Relaxed crystal structures

RbPuO3 (I4/mcm), relaxed in r2SCAN:
{"group": "I4/mcm", "cell": {"a": 6.137, "c": 8.645}, "sites": [["Rb", "4a", 0, 0, 0.25], ["Pu", "4d", 0, 0.5, 0], ["O", "4b", 0, 0.5, 0.25], ["O", "8h", 0.2262, 0.7262, 0]]}

KUO3 (Pm-3m), relaxed in r2SCAN:
{"group": "Pm-3m", "cell": {"a": 4.303}, "sites": [["K", "1a", 0, 0, 0], ["U", "1b", 0.5, 0.5, 0.5], ["O", "3c", 0, 0.5, 0.5]]}

LiUO3 (R3c), relaxed in r2SCAN:
{"group": "R3c", "cell": {"a": 5.426, "c": 15.02}, "sites": [["Li", "6a", 0, 0, 0.285], ["U", "6a", 0, 0, 0.0164], ["O", "18b", 0.0248, 0.3423, 0.0963]]}

LiPaO3 (Pnma), relaxed in r2SCAN:
{"group": "Pnma", "cell": {"a": 5.745, "b": 7.362, "c": 5.175}, "sites": [["Pa", "4c", 0.0958, 0.25, 0.9735], ["Li", "4b", 0, 0, 0.5], ["O", "4c", 0.4394, 0.25, 0.1428], ["O", "8d", 0.3312, 0.0685, 0.6768]]}

LiPaO3 (P63/mmc), relaxed in r2SCAN:
{"group": "P6_3/mmc", "cell": {"a": 3.88, "c": 9.152}, "sites": [["Pa", "2a", 0, 0, 0], ["Li", "2c", "1/3", "2/3", 0.25], ["O", "2b", 0, 0, 0.25], ["O", "4f", "1/3", "2/3", 0.0546]]}

LiPaO3 (Pmmn), relaxed in r2SCAN:
{"group": "Pmmn", "origin": 2, "cell": {"a": 3.88, "b": 9.098, "c": 6.732}, "sites": [["Li", "2a", 0.25, 0.25, 0.0674], ["Li", "2b", 0.25, 0.75, 0.3315], ["Pa", "4e", 0.25, 0.5057, 0.7478], ["O", "2a", 0.25, 0.25, 0.7684], ["O", "2b", 0.25, 0.75, 0.7796], ["O", "4e", 0.25, 0.0499, 0.0894], ["O", "4e", 0.25, 0.5642, 0.4225]]}

LiUO3 (Cmcm), relaxed in r2SCAN:
{"group": "Cmcm", "cell": {"a": 4.085, "b": 6.429, "c": 8.995}, "sites": [["Li", "4c", 0, 0.3316, 0.25], ["U", "4a", 0, 0, 0], ["O", "4c", 0, 0.9893, 0.25], ["O", "8f", 0, 0.3269, 0.0504]]}

LiNpO3 (Cmcm), relaxed in r2SCAN:
{"group": "Cmcm", "cell": {"a": 4.169, "b": 6.284, "c": 8.983}, "sites": [["Li", "4c", 0, 0.3317, 0.25], ["Np", "4a", 0, 0, 0], ["O", "4c", 0, 0.9753, 0.25], ["O", "8f", 0, 0.3216, 0.0502]]}

LiPuO3 (P63/mmc), relaxed in r2SCAN:
{"group": "P6_3/mmc", "cell": {"a": 3.83, "c": 8.972}, "sites": [["Li", "2c", "1/3", "2/3", 0.25], ["Pu", "2a", 0, 0, 0], ["O", "2b", 0, 0, 0.25], ["O", "4f", "1/3", "2/3", 0.051]]}

RbUO3 (Pm-3m), relaxed in r2SCAN:
{"group": "Pm-3m", "cell": {"a": 4.332}, "sites": [["Rb", "1a", 0, 0, 0], ["U", "1b", 0.5, 0.5, 0.5], ["O", "3c", 0, 0.5, 0.5]]}

LiPaO3 (Immm), relaxed in r2SCAN:
{"group": "Immm", "cell": {"a": 3.894, "b": 10.851, "c": 5.661}, "sites": [["Pa", "4g", 0, 0.3295, 0], ["Li", "4i", 0, 0, 0.2076], ["O", "4j", 0.5, 0, 0.2829], ["O", "8l", 0, 0.173, 0.2708]]}

LiPaO3 (R-3), relaxed in r2SCAN:
{"group": "R-3", "cell": {"a": 5.862, "c": 14.083}, "sites": [["Li", "6c", 0, 0, 0.3709], ["Pa", "6c", 0, 0, 0.1476], ["O", "18f", 0.3001, 0.0138, 0.243]]}
